Relaxed surfaces of Ca5LaPd6 (Cmmm)

Miller indices refer to the conventional cell with roughly a = 5.0 Å, b = 15.0 Å, c = 7.1 Å. A slab's termination, or an adsorbate's site, needn't be the most stable one. Unless it was free, the lattice is the bulk crystal's, which may come from another functional.

A (010) slab (Ca5LaPd6), relaxed in r2SCAN:
12
Lattice="5.0052 0 0 0 7.1026 0 0 0 20.7689" pbc="T T F"
Ca 0 3.551 7.721
Ca 0 0 7.887
Pd 2.503 1.804 8.116
Pd 2.503 5.298 8.116
Ca 2.503 0 10.384
Pd 0 1.793 10.384
La 2.503 3.551 10.384
Pd 0 5.309 10.384
Pd 2.503 1.804 12.653
Pd 2.503 5.298 12.653
Ca 0 0 12.882
Ca 0 3.551 13.048

A (010) slab with H added as an adsorbate (Ca5HLaPd6), relaxed in r2SCAN with the first 8 atoms held:
13
Lattice="5.0052 0 0 0 7.1026 0 0 0 20.7689" pbc="T T F"
Ca 0 3.551 6.471
Ca 0 0 6.637
Pd 2.503 1.804 6.866
Pd 2.503 5.298 6.866
Ca 2.503 0 9.134
Pd 0 1.793 9.134
La 2.503 3.551 9.134
Pd 0 5.309 9.134
Pd 2.503 1.862 11.512
Pd 2.503 5.24 11.512
H 2.501 0 11.635
Ca 5.004 0 11.598
Ca 0.001 3.551 11.823

A (010) slab with H added as an adsorbate (Ca5HLaPd6), relaxed in r2SCAN with the first 8 atoms held:
13
Lattice="5.0052 0 0 0 7.1026 0 0 0 20.7689" pbc="T T F"
Ca 0 3.551 6.471
Ca 0 0 6.637
Pd 2.503 1.804 6.866
Pd 2.503 5.298 6.866
Ca 2.503 0 9.134
Pd 0 1.793 9.134
La 2.503 3.551 9.134
Pd 0 5.309 9.134
Pd 2.503 1.703 11.522
Pd 2.503 5.401 11.521
Ca 0 0 11.652
Ca 0 3.553 11.756
H 2.503 3.552 11.769

A (010) slab with H added as an adsorbate (Ca5HLaPd6), relaxed in r2SCAN with the first 8 atoms held:
13
Lattice="5.0052 0 0 0 7.1026 0 0 0 20.7689" pbc="T T F"
Ca 0 3.551 6.471
Ca 0 0 6.637
Pd 2.503 1.804 6.866
Pd 2.503 5.298 6.866
Ca 2.503 0 9.134
Pd 0 1.793 9.134
La 2.503 3.551 9.134
Pd 0 5.309 9.134
Pd 2.838 1.756 11.368
Pd 2.678 5.289 11.374
Ca 0.184 7.086 11.687
Ca 0.169 3.528 11.817
H 1.599 1.748 12.539

A (010) slab with CO added as an adsorbate (CCa5LaOPd6), relaxed in r2SCAN with the first 8 atoms held:
14
Lattice="5.0052 0 0 0 7.1026 0 0 0 20.7689" pbc="T T F"
Ca 0 3.551 6.471
Ca 0 0 6.637
Pd 2.503 1.804 6.866
Pd 2.503 5.298 6.866
Ca 2.503 0 9.134
Pd 0 1.793 9.134
La 2.503 3.551 9.134
Pd 0 5.309 9.134
Pd 2.468 1.843 11.539
Pd 2.468 5.259 11.539
Ca 4.859 0 11.74
Ca 4.997 3.551 11.792
C 2.442 0 12.629
O 1.496 0 13.409

A (010) slab with CO added as an adsorbate (CCa5LaOPd6), relaxed in r2SCAN with the first 8 atoms held:
14
Lattice="5.0052 0 0 0 7.1026 0 0 0 20.7689" pbc="T T F"
Ca 0 3.551 6.471
Ca 0 0 6.637
Pd 2.503 1.804 6.866
Pd 2.503 5.298 6.866
Ca 2.503 0 9.134
Pd 0 1.793 9.134
La 2.503 3.551 9.134
Pd 0 5.309 9.134
Pd 2.467 1.646 11.549
Pd 2.467 5.456 11.549
Ca 4.987 0 11.658
Ca 4.842 3.551 11.778
C 2.376 3.551 12.453
O 1.525 3.551 13.351

A (010) slab with CO added as an adsorbate (CCa5LaOPd6), relaxed in r2SCAN with the first 8 atoms held:
14
Lattice="5.0052 0 0 0 7.1026 0 0 0 20.7689" pbc="T T F"
Ca 0 3.551 6.471
Ca 0 0 6.637
Pd 2.503 1.804 6.866
Pd 2.503 5.298 6.866
Ca 2.503 0 9.134
Pd 0 1.793 9.134
La 2.503 3.551 9.134
Pd 0 5.309 9.134
Pd 2.045 1.721 11.438
Pd 2.275 5.239 11.394
Ca 4.796 7.032 11.777
Ca 4.771 3.457 11.936
C 2.876 1.608 13.173
O 4.042 1.635 13.519
